Relaxed surfaces of MnW2B2 (P4/mbm)

Miller indices refer to the conventional cell with roughly a = 5.8 Å, c = 3.2 Å. A slab's termination, or an adsorbate's site, needn't be the most stable one. Unless it was free, the lattice is the bulk crystal's, which may come from another functional.

A (201) slab (20 B, 10 Mn and 20 W atoms), relaxed in r2SCAN:
50
Lattice="5.7893 0 0 0 8.5785 0 0 0 24.2505" pbc="T T F"
B 3.59 2.805 7.439
B 5.094 7.094 7.439
W 3.946 0.509 7.711
Mn 5.779 2.385 7.731
W 4.738 4.799 7.711
Mn 2.905 6.674 7.731
B 2.195 1.943 8.04
B 0.7 6.232 8.04
W 1.9 4.232 8.216
W 0.995 8.521 8.216
B 5.141 0.841 9.534
B 3.543 5.131 9.534
W 3.923 2.797 9.725
W 4.761 7.086 9.725
Mn 2.896 0.382 9.984
Mn 5.788 4.671 9.984
W 1.043 2.249 10.27
W 1.852 6.539 10.27
B 2.237 4.241 10.458
B 0.658 8.53 10.458
B 5.139 3.156 11.656
B 3.545 7.445 11.656
W 4.764 0.847 11.817
W 3.919 5.136 11.817
Mn 2.895 2.718 12.125
Mn 0 7.007 12.125
W 1.87 0.3 12.433
W 1.025 4.589 12.433
B 0.65 2.28 12.594
B 2.245 6.569 12.594
B 3.553 1.195 13.792
B 5.131 5.484 13.792
W 4.746 3.187 13.981
W 3.938 7.476 13.981
Mn 0.002 0.765 14.266
Mn 2.893 5.054 14.266
W 1.866 2.639 14.525
W 1.028 6.928 14.525
B 2.246 0.306 14.716
B 0.649 4.595 14.716
W 3.889 1.204 16.035
W 4.795 5.494 16.035
B 3.594 3.493 16.21
B 5.09 7.783 16.21
W 1.052 0.638 16.54
Mn 0.01 3.051 16.52
W 1.843 4.927 16.54
Mn 2.885 7.341 16.52
B 2.199 2.631 16.812
B 0.696 6.92 16.812

A (100) slab (16 B, 8 Mn and 16 W atoms, net moment 3.2 μB), relaxed in r2SCAN:
40
Lattice="3.1652 0 0 0 11.5786 0 0 0 26.3186" pbc="T T F"
Mn 0 8.737 7.235
B 0 5.26 8.246
B 0 11.032 8.183
W 1.583 6.793 8.447
W 1.583 0.977 8.518
W 1.583 3.963 9.197
W 1.583 9.772 9.221
B 0 2.262 9.544
B 0 8.042 9.593
Mn 0 0.024 10.32
Mn 0 5.807 10.324
B 0 3.558 10.867
B 0 9.354 10.901
W 1.583 1.887 11.292
W 1.583 7.677 11.297
W 1.583 4.753 12.127
W 1.583 10.547 12.144
B 0 0.665 12.499
B 0 6.446 12.508
Mn 0 2.895 13.154
Mn 0 8.684 13.164
B 0 5.132 13.811
B 0 10.913 13.819
W 1.583 1.032 14.174
W 1.583 6.825 14.192
W 1.583 3.901 15.021
W 1.583 9.692 15.026
B 0 2.225 15.418
B 0 8.02 15.452
Mn 0 5.772 15.995
Mn 0 11.554 15.999
B 0 3.536 16.726
B 0 9.316 16.774
W 1.583 1.807 17.097
W 1.583 7.615 17.121
W 1.583 10.602 17.801
W 1.583 4.786 17.871
B 0 0.547 18.136
B 0 6.318 18.072
Mn 0 2.842 19.083

A (211) slab (24 B, 12 Mn and 24 W atoms, net moment 0.2 μB), relaxed in r2SCAN with the first 22 atoms held:
60
Lattice="6.5981 0 0 -3.0369 8.023 0 0 0 26.1181" pbc="T T F"
Mn 2.043 5.768 10.732
B 4.136 1.502 11.412
W 3.704 3.802 11.378
B -1.441 7.419 11.507
W 5.958 0.069 11.668
Mn -0.497 2.718 11.734
W -0.354 5.368 11.8
B 4.008 6.04 11.961
W 1.9 1.634 12.09
B 1.468 3.934 12.056
Mn 0.524 7.691 12.736
B 2.617 3.425 13.416
W 2.186 5.725 13.382
B 0.077 1.319 13.511
W 4.439 1.991 13.672
Mn 4.583 4.641 13.738
W -1.872 7.29 13.804
B 2.49 7.963 13.965
W 0.381 3.557 14.094
B -0.05 5.857 14.06
Mn 2.043 1.591 14.74
W 0.668 7.647 15.386
B 4.172 5.741 7.447
B 1.588 3.558 7.584
Mn -0.508 6.912 7.63
W -2.92 7.956 7.567
B 0.499 2.231 7.839
W -0.58 4.301 7.811
W 2.643 1.526 7.95
B 4.471 0.021 8.003
W 1.903 5.776 8.138
Mn 3.561 3.879 8.577
W 5.241 1.872 9.245
B 2.582 7.604 9.443
B 0.074 5.504 9.55
Mn 1.019 0.799 9.732
W -2.158 6.176 9.697
W 1.172 3.425 9.851
B -1.08 4.117 9.959
B 3.002 2.036 10.059
W 0.383 7.746 10.095
B 1.086 5.332 15.417
B 5.161 3.239 15.516
W 2.914 3.936 15.632
Mn 3.077 6.561 15.72
W -0.351 1.192 15.785
B 4.007 1.853 15.934
B -1.531 7.765 16.042
W -1.151 5.486 16.099
Mn 0.517 3.51 16.965
W 2.172 1.567 17.333
W 1.504 5.856 17.545
B -0.361 7.307 17.545
W 4.676 3.051 17.685
B 3.625 5.096 17.792
Mn 4.596 0.457 17.856
B 2.504 3.775 17.901
W -2.632 7.403 17.926
B -0.082 1.607 18.045
Mn -0.877 5.389 18.754

A (110) slab (12 B, 6 Mn and 12 W atoms), relaxed in r2SCAN with the first 10 atoms held:
30
Lattice="3.1652 0 0 0 8.1873 0 0 0 26.4923" pbc="T T F"
W 1.583 2.047 11.464
Mn 0 0 12.056
Mn 0 4.094 12.056
W 1.583 6.14 12.648
B 0 2.047 13.177
W 1.583 0.592 14.103
W 1.583 3.501 14.103
B 0 5.215 14.103
B 0 7.066 14.103
B 0 2.047 15.029
W 1.583 6.14 7.539
Mn 0 0.018 7.837
Mn 0 4.076 7.837
W 1.583 2.047 8.64
B 0 6.141 9.085
B 0 1.122 9.99
B 0 2.971 9.99
W 1.583 4.687 10.009
W 1.583 7.594 10.009
B 0 6.14 10.925
W 1.583 6.14 15.551
Mn 0 0.004 16.145
Mn 0 4.09 16.145
W 1.583 2.047 16.794
B 0 6.14 17.185
B 0 1.122 18.109
B 0 2.971 18.109
W 1.583 4.704 18.19
W 1.583 7.577 18.19
B 0 6.14 18.921

A (301) slab (28 B, 14 Mn and 28 W atoms, net moment 2.6 μB), relaxed in r2SCAN with the first 25 atoms held:
70
Lattice="5.7893 0 0 0 11.1213 0 0 0 26.2195" pbc="T T F"
B 0.655 6.26 11.17
Mn 0 2.391 11.435
W 1.866 4.278 11.381
W 3.923 0.505 11.489
B 5.135 9.644 11.7
B 2.24 2.051 11.994
W 1.028 0.069 12.205
W 4.761 7.417 12.313
Mn 2.895 9.303 12.259
B 3.549 5.435 12.524
B 0.655 8.963 12.818
W 1.866 6.981 13.028
W 3.923 3.207 13.137
Mn 0 5.094 13.083
B 5.135 1.225 13.348
B 2.24 4.753 13.642
Mn 2.895 0.885 13.906
W 1.028 2.771 13.852
W 4.761 10.119 13.961
B 3.549 8.137 14.171
B 0.655 0.544 14.465
Mn 0 7.797 14.73
W 1.866 9.683 14.676
W 3.923 5.91 14.785
B 5.135 3.928 14.995
B 3.59 8.473 7.644
W 4.713 10.447 7.603
B 0.565 0.739 8.008
Mn 5.774 8.167 8.025
W 1.915 10.09 8.166
W 3.943 6.292 8.36
B 2.181 7.781 8.425
B 5.098 4.266 8.465
Mn 2.92 3.888 8.83
W 0.99 5.823 8.968
W 4.828 2.021 9.071
B 3.534 0.065 9.267
B 0.698 3.585 9.3
W 1.844 1.554 9.683
Mn 5.764 10.739 9.836
W 3.909 8.897 9.908
B 5.144 6.961 10.077
B 2.247 10.461 10.355
W 1.052 8.465 10.542
Mn 2.896 6.585 10.611
W 4.77 4.705 10.714
B 3.551 2.74 10.865
B 2.237 7.452 15.309
W 1.026 5.49 15.457
W 4.741 1.723 15.622
Mn 2.889 3.601 15.553
B 3.547 10.855 15.816
B 0.643 3.232 16.086
W 1.869 1.287 16.267
Mn 0.013 10.548 16.34
W 3.959 8.618 16.433
B 5.098 6.597 16.857
B 2.256 10.14 16.889
W 0.967 8.174 17.137
W 4.791 4.365 17.198
Mn 2.876 6.323 17.37
B 3.597 2.425 17.747
B 0.686 5.912 17.7
W 1.846 3.905 17.801
W 3.873 0.149 18.016
Mn 0.007 2.042 18.148
B 5.184 9.454 18.177
B 2.184 1.718 18.524
W 1.077 10.844 18.588
Mn 2.97 8.849 18.936

A (221) slab (24 B, 12 Mn and 24 W atoms), relaxed in r2SCAN with the first 24 atoms held:
60
Lattice="8.1873 0 0 4.0936 7.5387 0 0 0 24.6371" pbc="T T F"
W 0.592 0.653 10.31
W 3.501 0.653 10.31
B 2.047 2.484 10.392
W 6.14 4.1 10.808
B 5.215 1.981 11.169
B 7.066 1.981 11.169
Mn 4.094 5.751 11.169
Mn 8.187 5.751 11.169
W 10.234 7.401 11.531
B 2.047 1.479 11.947
W 3.501 3.31 12.029
W 8.78 3.31 12.029
B 10.234 5.142 12.111
W 6.14 6.758 12.526
Mn 4.094 0.87 12.888
Mn 8.187 0.87 12.888
B 5.215 4.639 12.888
B 7.066 4.639 12.888
W 6.14 2.521 13.25
B 10.234 4.137 13.666
W 3.501 5.968 13.748
W 8.78 5.968 13.748
B 6.14 0.261 13.83
W 2.047 1.877 14.245
Mn 4.06 0.51 7.583
Mn 8.221 0.51 7.583
W 10.234 6.241 7.587
B 2.916 4.216 7.825
B 9.365 4.216 7.825
W 2.047 2.122 8.265
B 6.141 3.764 8.55
W 4.667 5.546 8.642
W 7.614 5.546 8.642
B 6.141 7.343 8.562
W 6.14 1.44 9.149
Mn 4.168 3.067 9.259
Mn 8.113 3.067 9.259
B 9.31 6.862 9.492
B 11.158 6.862 9.492
W 10.234 4.721 9.915
B 6.14 6.389 10.221
Mn 4.087 3.515 14.587
Mn 8.194 3.515 14.587
B 5.213 7.282 14.584
B 7.068 7.282 14.584
W 6.14 5.184 14.93
B 6.14 2.926 15.436
W 4.672 1.098 15.549
W 7.609 1.098 15.549
B 10.234 6.755 15.515
W 10.234 4.457 15.912
B 2.92 2.398 16.42
B 9.361 2.398 16.42
Mn 4.084 6.148 16.411
Mn 8.197 6.148 16.411
W 2.047 0.231 16.536
B 6.141 2.035 16.975
W 4.733 3.694 16.99
W 7.548 3.694 16.99
B 6.141 5.533 17.227

A (310) slab (24 B, 12 Mn and 24 W atoms, net moment 2.4 μB), relaxed in r2SCAN:
60
Lattice="3.1652 0 0 0 18.3073 0 0 0 24.8964" pbc="T T F"
W 1.583 10.618 7.627
Mn 0 12.811 7.638
B 0 16.44 7.617
Mn 0 3.659 7.713
W 1.583 7.622 7.726
B 0 6.073 7.91
B 0 1.342 8.08
W 1.583 17.969 8.168
B 0 9.168 8.341
W 1.583 15.044 8.255
B 0 10.848 9.17
W 1.583 5.233 9.318
W 1.583 2.236 9.434
B 0 0.524 9.665
Mn 0 7.32 9.745
B 0 14.144 9.707
Mn 0 16.503 9.767
W 1.583 12.422 9.892
W 1.583 9.38 10.114
B 0 3.76 10.246
B 0 5.402 11.043
W 1.583 15.026 11.233
W 1.583 18.059 11.155
B 0 13.309 11.37
Mn 0 10.995 11.489
Mn 0 1.85 11.559
B 0 8.638 11.623
W 1.583 6.922 11.829
W 1.583 3.941 11.973
B 0 16.554 12.031
W 1.583 12.535 12.924
B 0 18.23 12.866
W 1.583 9.555 13.068
B 0 7.838 13.274
Mn 0 14.627 13.338
Mn 0 5.481 13.407
B 0 3.167 13.527
W 1.583 1.451 13.664
W 1.583 16.725 13.742
B 0 11.075 13.853
B 0 12.716 14.651
W 1.583 7.097 14.782
W 1.583 4.055 15.004
Mn 0 18.281 15.13
B 0 2.332 15.189
Mn 0 9.156 15.152
B 0 15.953 15.232
W 1.583 14.241 15.462
W 1.583 11.244 15.579
B 0 5.628 15.726
W 1.583 1.433 16.641
B 0 7.308 16.556
W 1.583 16.815 16.729
B 0 15.134 16.816
B 0 10.403 16.986
W 1.583 8.854 17.171
Mn 0 12.818 17.183
B 0 0.036 17.28
Mn 0 3.666 17.259
W 1.583 5.858 17.269
